Relaxed structures from a DFT study of Sb on Si's site at the 30° Shockley partial in Si (Fd-3m)

They can include metastable forms and reference structures, such as a clean host or a free molecule. Learned potentials proposed many of the starting structures, and made any amorphous part.

The defect in the dipole's cell (SbSi575, charge +1), relaxed in r2SCAN:
576
Lattice="20.5541 -18.8822 0.9265 19.5229 18.8822 -0.7957 0 0 15.3992" pbc="T T T"
Si 11.994 9.023 -0.314
Si 27.567 9.827 -0.268
Si 25.378 6.677 -0.175
Si 25.361 9.025 -0.186
Si 14.234 9.805 -0.2
Si 14.262 12.172 -0.178
Si 16.548 3.532 -0.083
Si 23.219 3.535 -0.068
Si 16.499 5.887 -0.149
Si 23.169 5.887 -0.124
Si 18.724 6.667 -0.122
Si 18.706 9.024 -0.138
Si 20.929 9.807 -0.134
Si 20.939 12.163 -0.106
Si 23.158 12.95 -0.133
Si 16.503 12.951 -0.115
Si 23.194 15.306 -0.067
Si 21.013 2.741 -0.044
Si 16.562 15.31 -0.042
Si 18.804 16.106 -0.018
Si 12.378 -0.412 0.141
Si 18.91 -0.399 0.084
Si 14.55 0.388 0.069
Si 21.114 0.388 0.065
Si 27.737 0.481 0.114
Si 12.422 -2.779 0.266
Si 25.75 -2.758 0.27
Si 28.084 -6.675 0.414
Si 10.288 -6.034 0.434
Si 10.284 -3.726 0.435
Si 30.328 -5.877 0.523
Si 30.353 -3.494 0.502
Si 8.048 -6.724 0.553
Si 5.877 -2.773 0.669
Si 32.614 -2.724 0.834
Si 5.952 -0.393 0.848
Si 3.788 0.409 0.939
Si 39.555 -0.409 1.065
Si 37.366 0.398 1.117
Si 4.064 2.763 1.162
Si 6.332 3.527 1.244
Si 32.821 -0.38 1.278
Si 6.376 5.891 1.321
Si 33.118 3.611 1.428
Si 33.135 5.95 1.476
Si 8.625 6.641 1.521
Si 28.7 6.721 1.605
Si 28.689 9.059 1.627
Si 10.878 9.825 1.588
Si 9.185 -0.625 1.716
Si 10.949 2.692 1.681
Si 30.91 2.875 1.651
Si 13.136 5.877 1.683
Si 26.499 5.916 1.743
Si 15.358 9.028 1.739
Si 24.252 9.803 1.749
Si 13.172 3.514 1.763
Si 26.533 3.568 1.808
Si 19.84 5.881 1.812
Si 15.366 6.666 1.76
Si 22.056 6.667 1.802
Si 22.037 9.019 1.787
Si 17.59 9.808 1.784
Si 17.608 12.167 1.813
Si 24.254 12.151 1.774
Si 19.837 12.953 1.828
Si 17.676 2.743 1.865
Si 24.341 2.75 1.857
Si 19.893 3.527 1.87
Si 19.889 15.309 1.899
Si 22.113 16.107 1.882
Si 15.594 -0.401 2.043
Si 22.252 -0.404 1.988
Si 28.838 -0.388 2.004
Si 11.245 0.366 2.037
Si 17.799 0.391 2.006
Si 24.449 0.395 1.966
Si 17.966 -16.115 2.092
Si 20.192 -15.319 2.076
Si 20.24 -12.962 2.149
Si 20.174 -3.538 2.116
Si 15.724 -2.754 2.129
Si 22.39 -2.755 2.125
Si 15.824 -12.155 2.201
Si 22.47 -12.18 2.167
Si 15.822 -9.807 2.228
Si 22.484 -9.821 2.198
Si 18.038 -9.026 2.192
Si 24.717 -9.046 2.247
Si 18.014 -6.673 2.18
Si 24.704 -6.684 2.228
Si 13.57 -5.905 2.242
Si 20.231 -5.892 2.172
Si 13.526 -3.552 2.192
Si 26.895 -3.538 2.234
Si 11.388 -9.062 2.346
Si 26.936 -5.901 2.309
Si 9.169 -2.884 2.326
Si 29.118 -2.722 2.323
Si 30.898 0.617 2.266
Si 29.201 -9.859 2.408
Si 11.375 -6.725 2.369
Si 31.458 -6.679 2.48
Si 6.942 -5.955 2.497
Si 6.961 -3.617 2.544
Si 33.704 -5.912 2.665
Si 33.753 -3.547 2.743
Si 7.256 0.364 2.696
Si 36.018 -2.775 2.817
Si 2.719 -0.407 2.858
Si 0.529 0.399 2.909
Si 36.294 -0.42 3.034
Si 34.129 0.383 3.124
Si 7.477 2.705 3.151
Si 34.202 2.765 3.302
Si 32.029 6.72 3.42
Si 9.747 3.43 3.538
Si 29.791 3.723 3.538
Si 9.753 5.821 3.48
Si 29.788 6.031 3.54
Si 11.996 9.021 3.54
Si 11.989 6.642 3.582
Si 27.581 9.814 3.58
Si 14.316 2.734 3.729
Si 27.653 2.777 3.719
Si 16.493 5.883 3.702
Si 23.178 5.887 3.724
Si 18.719 6.665 3.728
Si 25.386 6.686 3.675
Si 18.706 9.023 3.711
Si 25.366 9.034 3.665
Si 14.233 9.809 3.653
Si 20.929 9.808 3.715
Si 14.257 12.178 3.678
Si 20.945 12.165 3.742
Si 16.498 12.952 3.741
Si 23.167 12.953 3.714
Si 21.021 2.743 3.805
Si 16.541 3.525 3.769
Si 23.227 3.533 3.78
Si 16.552 15.311 3.817
Si 23.215 15.31 3.778
Si 18.791 16.106 3.838
Si 18.947 -0.397 3.925
Si 25.518 -0.402 3.925
Si 14.436 0.385 3.95
Si 21.149 0.39 3.909
Si 27.686 0.409 3.873
Si 21.277 -16.116 3.993
Si 16.886 -15.313 4.04
Si 23.519 -15.322 4.02
Si 19.053 -2.75 4.031
Si 12.224 -0.429 4.047
Si 16.919 -12.957 4.107
Si 23.575 -12.963 4.095
Si 19.138 -12.172 4.083
Si 19.145 -9.815 4.113
Si 21.369 -9.035 4.119
Si 21.348 -6.678 4.106
Si 16.902 -5.892 4.106
Si 23.573 -5.901 4.136
Si 16.846 -3.54 4.054
Si 23.52 -3.545 4.072
Si 12.415 -2.775 4.123
Si 25.739 -2.749 4.117
Si 25.818 -12.19 4.162
Si 12.509 -9.831 4.241
Si 25.842 -9.823 4.186
Si 14.714 -9.027 4.162
Si 14.692 -6.679 4.155
Si 28.083 -9.046 4.304
Si 28.092 -6.666 4.259
Si 10.245 -5.913 4.291
Si 10.224 -3.553 4.299
Si 30.349 -3.46 4.304
Si 8.046 -6.722 4.404
Si 30.331 -5.849 4.357
Si 5.918 -2.792 4.512
Si 6.133 -0.43 4.635
Si 32.633 -2.736 4.659
Si 3.926 0.391 4.742
Si 30.942 0.614 4.722
Si 32.992 -0.405 5.021
Si 39.498 -0.408 4.953
Si 37.307 0.397 5.015
Si 4.084 2.755 5.001
Si 6.346 3.518 5.077
Si 33.137 3.617 5.247
Si 6.385 5.886 5.161
Si 33.142 5.954 5.319
Si 30.937 2.87 5.364
Si 8.631 6.642 5.366
Si 10.875 9.837 5.434
Si 10.921 2.679 5.546
Si 13.128 5.864 5.536
Si 28.694 6.731 5.499
Si 28.687 9.066 5.501
Si 13.158 3.498 5.618
Si 26.536 3.556 5.639
Si 26.498 5.908 5.593
Si 15.361 6.658 5.611
Si 22.058 6.667 5.647
Si 15.357 9.021 5.587
Si 22.035 9.019 5.636
Si 17.59 9.803 5.633
Si 24.249 9.805 5.598
Si 24.248 12.151 5.628
Si 28.996 -0.358 5.701
Si 17.68 2.745 5.711
Si 24.341 2.748 5.712
Si 19.895 3.529 5.717
Si 19.842 5.883 5.659
Si 17.613 12.162 5.659
Si 19.842 12.951 5.675
Si 19.897 15.308 5.742
Si 22.124 16.108 5.722
Si 15.627 -0.401 5.848
Si 17.821 0.393 5.828
Si 24.436 0.394 5.841
Si 17.958 -16.115 5.949
Si 20.186 -15.317 5.932
Si 22.241 -0.403 5.861
Si 20.237 -12.96 6.001
Si 15.829 -12.152 6.046
Si 22.466 -12.174 6.02
Si 22.486 -9.815 6.048
Si 18.039 -9.024 6.043
Si 18.013 -6.672 6.034
Si 20.23 -5.892 6.024
Si 13.533 -3.555 6.041
Si 20.172 -3.538 5.969
Si 15.73 -2.754 5.971
Si 22.387 -2.755 5.976
Si 11.088 0.347 5.988
Si 15.824 -9.804 6.077
Si 24.72 -9.036 6.098
Si 24.714 -6.673 6.075
Si 13.576 -5.907 6.084
Si 26.918 -3.514 6.072
Si 29.154 -2.691 6.146
Si 11.388 -9.064 6.17
Si 11.379 -6.728 6.17
Si 26.949 -5.883 6.152
Si 29.202 -9.857 6.255
Si 31.449 -6.661 6.323
Si 9.143 -2.873 6.305
Si 6.936 -5.957 6.352
Si 6.943 -3.62 6.423
Si 33.694 -5.902 6.521
Si 33.737 -3.534 6.601
Si 35.999 -2.767 6.675
Si 2.782 -0.405 6.654
Si 0.591 0.399 6.716
Si 7.09 0.394 6.65
Si 36.167 -0.403 6.926
Si 9.141 -0.621 6.961
Si 33.965 0.423 7.025
Si 7.448 2.723 7.021
Si 34.167 2.786 7.155
Si 9.745 5.827 7.333
Si 32.033 6.723 7.265
Si 9.732 3.439 7.394
Si 29.847 3.564 7.358
Si 29.831 5.921 7.377
Si 11.985 6.644 7.43
Si 11.995 9.022 7.382
Si 27.566 9.831 7.43
Si 25.376 6.683 7.517
Si 25.36 9.03 7.512
Si 14.234 9.806 7.499
Si 14.262 12.174 7.519
Si 27.847 0.428 7.623
Si 14.329 2.735 7.576
Si 27.661 2.776 7.552
Si 16.548 3.532 7.617
Si 23.22 3.534 7.627
Si 16.499 5.888 7.551
Si 23.169 5.887 7.574
Si 18.724 6.668 7.578
Si 18.707 9.024 7.563
Si 20.929 9.808 7.566
Si 20.94 12.164 7.594
Si 16.504 12.951 7.584
Si 23.158 12.951 7.568
Si 23.194 15.306 7.633
Si 25.635 -0.396 7.734
Si 21.014 2.742 7.654
Si 16.563 15.31 7.655
Si 18.805 16.106 7.681
Si 21.292 -16.115 7.836
Si 12.378 -0.411 7.841
Si 18.907 -0.399 7.783
Si 14.549 0.389 7.769
Si 21.109 0.388 7.761
Si 16.868 -15.314 7.893
Si 23.532 -15.324 7.86
Si 23.582 -12.964 7.939
Si 19.134 -12.172 7.934
Si 16.839 -3.537 7.906
Si 23.529 -3.537 7.917
Si 19.046 -2.751 7.882
Si 16.912 -12.957 7.959
Si 25.824 -12.195 8.006
Si 19.146 -9.815 7.963
Si 25.845 -9.826 8.032
Si 14.709 -9.03 8.012
Si 21.37 -9.032 7.97
Si 14.682 -6.681 8.007
Si 21.354 -6.675 7.955
Si 16.893 -5.89 7.957
Si 23.581 -5.895 7.983
Si 12.422 -2.778 7.965
Si 25.755 -2.746 7.955
Si 12.495 -9.814 8.091
Si 28.089 -6.664 8.106
Si 10.288 -6.033 8.133
Si 10.283 -3.725 8.135
Si 28.084 -9.045 8.151
Si 30.324 -5.841 8.208
Si 30.334 -3.447 8.151
Si 8.048 -6.721 8.252
Si 5.878 -2.773 8.37
Si 32.605 -2.719 8.525
Si 5.952 -0.392 8.548
Si 3.788 0.409 8.639
Si 39.562 -0.409 8.761
Si 37.375 0.399 8.809
Si 4.065 2.763 8.861
Si 6.333 3.528 8.943
Si 32.848 -0.378 8.959
Si 6.377 5.893 9.019
Si 33.127 3.618 9.12
Si 33.139 5.956 9.172
Si 8.626 6.644 9.22
Si 30.912 2.902 9.321
Si 28.699 6.729 9.299
Si 28.688 9.065 9.326
Si 10.878 9.829 9.279
Si 9.185 -0.625 9.416
Si 10.949 2.692 9.381
Si 13.136 5.877 9.382
Si 26.5 5.918 9.429
Si 15.358 9.028 9.438
Si 24.252 9.803 9.449
Si 13.172 3.514 9.463
Si 26.534 3.569 9.468
Si 19.841 5.882 9.512
Si 15.366 6.666 9.46
Si 22.057 6.667 9.5
Si 22.037 9.019 9.487
Si 17.59 9.809 9.484
Si 17.608 12.168 9.512
Si 24.254 12.151 9.474
Si 19.837 12.953 9.528
Si 28.851 -0.38 9.614
Si 24.462 0.395 9.631
Si 17.677 2.744 9.564
Si 24.344 2.75 9.551
Si 19.893 3.528 9.569
Si 19.888 15.31 9.599
Si 22.113 16.107 9.582
Si 15.594 -0.4 9.743
Si 22.26 -0.402 9.676
Si 11.245 0.367 9.737
Si 17.798 0.392 9.706
Si 17.97 -16.114 9.789
Si 20.195 -15.318 9.775
Si 20.242 -12.961 9.848
Si 20.176 -3.536 9.815
Si 15.724 -2.753 9.829
Si 22.394 -2.753 9.82
Si 15.827 -12.152 9.899
Si 22.471 -12.178 9.866
Si 15.824 -9.804 9.926
Si 22.486 -9.819 9.897
Si 18.04 -9.024 9.891
Si 24.719 -9.042 9.945
Si 18.015 -6.671 9.879
Si 24.708 -6.68 9.924
Si 13.571 -5.904 9.941
Si 20.233 -5.89 9.871
Si 13.526 -3.551 9.892
Si 26.901 -3.532 9.918
Si 30.912 0.636 9.884
Si 11.389 -9.06 10.044
Si 26.941 -5.896 10.003
Si 9.169 -2.884 10.027
Si 29.125 -2.709 10.007
Si 29.201 -9.857 10.104
Si 11.376 -6.723 10.069
Si 31.458 -6.673 10.158
Si 6.942 -5.955 10.198
Si 6.961 -3.617 10.245
Si 33.703 -5.91 10.361
Si 33.751 -3.545 10.432
Si 7.256 0.365 10.397
Si 36.019 -2.775 10.514
Si 2.718 -0.406 10.558
Si 0.528 0.399 10.609
Si 36.312 -0.421 10.726
Si 34.153 0.385 10.807
Si 7.477 2.705 10.851
Si 34.207 2.77 10.997
Si 32.033 6.725 11.116
Si 9.747 3.431 11.237
Si 29.798 3.736 11.219
Si 9.752 5.822 11.179
Si 29.789 6.043 11.234
Si 11.995 9.024 11.235
Si 11.988 6.644 11.28
Si 27.582 9.813 11.281
Si 27.621 0.473 11.403
Si 14.316 2.735 11.43
Si 27.645 2.827 11.398
Si 16.493 5.883 11.401
Si 23.179 5.887 11.422
Si 18.719 6.666 11.428
Si 25.389 6.68 11.369
Si 18.706 9.023 11.411
Si 25.367 9.029 11.363
Si 14.232 9.81 11.351
Si 20.929 9.808 11.415
Si 14.255 12.179 11.375
Si 20.945 12.165 11.442
Si 16.497 12.953 11.44
Si 23.167 12.952 11.415
Si 21.021 2.743 11.502
Si 16.541 3.526 11.468
Si 23.228 3.533 11.474
Si 16.55 15.312 11.516
Si 23.215 15.309 11.478
Si 18.79 16.106 11.538
Si 18.952 -0.396 11.621
Si 25.494 -0.407 11.608
Si 14.437 0.385 11.65
Si 21.155 0.391 11.6
Si 21.277 -16.116 11.693
Si 16.891 -15.31 11.738
Si 23.519 -15.323 11.72
Si 19.055 -2.749 11.729
Si 12.224 -0.429 11.747
Si 16.921 -12.953 11.806
Si 23.575 -12.964 11.795
Si 19.141 -12.17 11.782
Si 19.146 -9.813 11.812
Si 21.37 -9.034 11.818
Si 21.348 -6.677 11.805
Si 16.903 -5.89 11.805
Si 23.575 -5.901 11.834
Si 16.847 -3.539 11.753
Si 23.522 -3.543 11.77
Si 12.415 -2.775 11.823
Si 25.747 -2.753 11.805
Si 25.818 -12.191 11.861
Si 12.511 -9.827 11.94
Si 25.842 -9.824 11.884
Si 14.716 -9.024 11.861
Si 14.693 -6.676 11.854
Si 28.083 -9.049 12.002
Si 28.091 -6.669 11.954
Si 10.245 -5.914 11.991
Si 30.338 -5.87 12.047
Si 10.224 -3.553 11.999
Si 30.362 -3.484 11.977
Si 8.046 -6.723 12.105
Si 5.918 -2.792 12.212
Si 6.132 -0.43 12.335
Si 31.096 0.71 12.298
Si 32.639 -2.743 12.358
Si 3.925 0.391 12.443
Si 33.048 -0.421 12.716
Si 39.495 -0.408 12.655
Si 37.303 0.398 12.718
Si 4.083 2.754 12.701
Si 6.346 3.517 12.777
Si 33.155 3.635 12.945
Si 6.385 5.885 12.861
Si 33.149 5.969 13.018
Si 30.948 2.916 13.058
Si 8.63 6.641 13.065
Si 10.876 9.831 13.133
Si 10.921 2.679 13.246
Si 13.127 5.866 13.235
Si 28.697 6.725 13.202
Si 28.688 9.062 13.202
Si 13.157 3.499 13.317
Si 26.528 3.557 13.34
Si 26.498 5.91 13.294
Si 15.36 6.659 13.31
Si 22.059 6.666 13.346
Si 15.356 9.022 13.286
Si 22.036 9.018 13.335
Si 17.589 9.804 13.333
Si 24.251 9.8 13.298
Si 24.249 12.148 13.328
Sb 29.018 -0.35 13.427
Si 17.681 2.745 13.41
Si 24.333 2.753 13.411
Si 19.896 3.529 13.416
Si 19.843 5.882 13.358
Si 17.612 12.163 13.359
Si 19.841 12.951 13.374
Si 19.896 15.309 13.442
Si 22.123 16.107 13.422
Si 15.629 -0.401 13.547
Si 17.825 0.393 13.526
Si 24.432 0.4 13.535
Si 20.184 -15.319 13.632
Si 22.239 -0.403 13.557
Si 17.956 -16.115 13.65
Si 20.235 -12.962 13.701
Si 22.465 -12.177 13.72
Si 15.836 -12.145 13.745
Si 22.483 -9.819 13.748
Si 18.042 -9.022 13.743
Si 18.014 -6.67 13.733
Si 20.231 -5.891 13.724
Si 13.533 -3.555 13.74
Si 20.173 -3.537 13.668
Si 15.73 -2.754 13.67
Si 22.389 -2.755 13.675
Si 11.088 0.347 13.687
Si 15.827 -9.798 13.777
Si 24.716 -9.045 13.797
Si 24.703 -6.685 13.775
Si 13.576 -5.907 13.784
Si 26.886 -3.546 13.776
Si 11.389 -9.066 13.87
Si 11.379 -6.729 13.87
Si 26.94 -5.91 13.854
Si 29.168 -2.891 13.879
Si 29.201 -9.859 13.954
Si 31.451 -6.669 14.023
Si 9.143 -2.874 14.005
Si 6.936 -5.958 14.052
Si 6.943 -3.622 14.123
Si 33.695 -5.906 14.222
Si 33.738 -3.538 14.305
Si 7.09 0.393 14.35
Si 35.998 -2.766 14.376
Si 2.779 -0.406 14.354
Si 0.587 0.398 14.419
Si 36.161 -0.402 14.632
Si 9.141 -0.622 14.66
Si 33.955 0.425 14.745
Si 7.448 2.722 14.721
Si 34.161 2.788 14.86
Si 9.745 5.827 15.033
Si 32.033 6.72 14.968
Si 9.732 3.439 15.093
Si 29.855 3.544 15.081
Si 29.833 5.909 15.08
Si 11.984 6.644 15.131
Si 14.33 2.735 15.275
Si 27.647 2.812 15.273
Si 21.29 -16.116 15.536
Si 25.574 -0.411 15.453
Si 16.866 -15.315 15.594
Si 23.53 -15.325 15.56
Si 23.58 -12.967 15.639
Si 19.133 -12.173 15.635
Si 16.839 -3.537 15.605
Si 23.522 -3.543 15.619
Si 19.047 -2.751 15.581
Si 16.91 -12.957 15.659
Si 25.823 -12.199 15.706
Si 19.145 -9.816 15.664
Si 25.842 -9.831 15.733
Si 14.708 -9.031 15.713
Si 21.369 -9.035 15.67
Si 14.682 -6.682 15.707
Si 21.351 -6.678 15.655
Si 16.893 -5.891 15.657
Si 23.577 -5.9 15.685
Si 12.494 -9.816 15.791
Si 28.082 -9.054 15.853
